Relaxed surfaces of TiW3 (Fm-3m)

Miller indices refer to the conventional cell with roughly a = 6.4 Å. A slab's termination, or an adsorbate's site, needn't be the most stable one. Unless it was free, the lattice is the bulk crystal's, which may come from another functional.

A (110) slab with C added as an adsorbate (CTi8W24), relaxed in r2SCAN with the first 16 atoms held:
33
Lattice="4.4686 6.3196 0 -4.4686 6.3196 0 0 0 21.443" pbc="T T F"
Ti 0 0 6.071
Ti 0 6.32 6.071
W -2.234 4.71 6.173
W 2.234 4.71 6.173
W -2.234 7.929 6.173
W 2.234 7.929 6.173
W 0 3.16 6.26
W 0 9.479 6.26
W 0 1.574 8.349
W 0 4.745 8.349
W -2.234 6.32 8.321
W 2.234 6.32 8.321
W 0 7.894 8.349
W 0 11.065 8.349
Ti -2.234 3.16 8.375
Ti 2.234 3.16 8.375
Ti 0 6.352 10.538
Ti 0.001 12.607 10.538
W 0 3.16 10.578
W -2.224 4.735 10.612
W 2.224 4.735 10.612
W -2.244 7.905 10.612
W 2.245 7.905 10.612
W 0 9.48 10.654
W -2.233 6.32 12.713
W 2.236 6.32 12.713
W 0.001 1.496 12.785
W 0.001 4.824 12.785
W 0.001 7.857 12.768
W 0.001 11.102 12.769
Ti -2.204 3.16 13.016
Ti 2.207 3.16 13.015
C 0.001 3.16 13.829

A (110) slab with C added as an adsorbate (CTi8W24), relaxed in r2SCAN with the first 16 atoms held:
33
Lattice="4.4686 6.3196 0 -4.4686 6.3196 0 0 0 21.443" pbc="T T F"
Ti 0 0 6.071
Ti 0 6.32 6.071
W -2.234 4.71 6.173
W 2.234 4.71 6.173
W -2.234 7.929 6.173
W 2.234 7.929 6.173
W 0 3.16 6.26
W 0 9.479 6.26
W 0 1.574 8.349
W 0 4.745 8.349
W -2.234 6.32 8.321
W 2.234 6.32 8.321
W 0 7.894 8.349
W 0 11.065 8.349
Ti -2.234 3.16 8.375
Ti 2.234 3.16 8.375
Ti 0 0 10.584
W 0 3.092 10.577
W -2.211 4.74 10.608
W 2.211 4.74 10.608
Ti 0 6.32 10.605
W -2.211 7.9 10.608
W 2.211 7.9 10.608
W 0 9.548 10.577
W -2.146 6.32 12.702
W 2.147 6.32 12.702
W 0.001 1.463 12.816
W 0.001 4.375 12.814
W 0.001 8.265 12.814
W 0.001 11.177 12.816
Ti -2.234 3.16 12.877
Ti 2.235 3.16 12.877
C 0 6.32 13.2

A (110) slab with O added as an adsorbate (OTi8W24), relaxed in r2SCAN with the first 16 atoms held:
33
Lattice="4.4686 6.3196 0 -4.4686 6.3196 0 0 0 21.443" pbc="T T F"
Ti 0 0 6.071
Ti 0 6.32 6.071
W -2.234 4.71 6.173
W 2.234 4.71 6.173
W -2.234 7.929 6.173
W 2.234 7.929 6.173
W 0 3.16 6.26
W 0 9.479 6.26
W 0 1.574 8.349
W 0 4.745 8.349
W -2.234 6.32 8.321
W 2.234 6.32 8.321
W 0 7.894 8.349
W 0 11.065 8.349
Ti -2.234 3.16 8.375
Ti 2.234 3.16 8.375
W -0.009 3.16 10.618
W -2.238 4.732 10.603
W 2.224 4.736 10.603
Ti -0.004 6.327 10.555
W -2.245 7.903 10.603
W 2.231 7.907 10.603
W 0.003 9.479 10.638
Ti -0.004 12.632 10.555
W -2.244 6.311 12.691
W 2.225 6.328 12.691
W -0.03 1.578 12.81
W -0.03 4.742 12.81
W -0.021 7.826 12.768
W -0.021 11.133 12.768
Ti -2.183 9.479 12.886
Ti 2.139 9.479 12.977
O -0.522 3.16 13.954
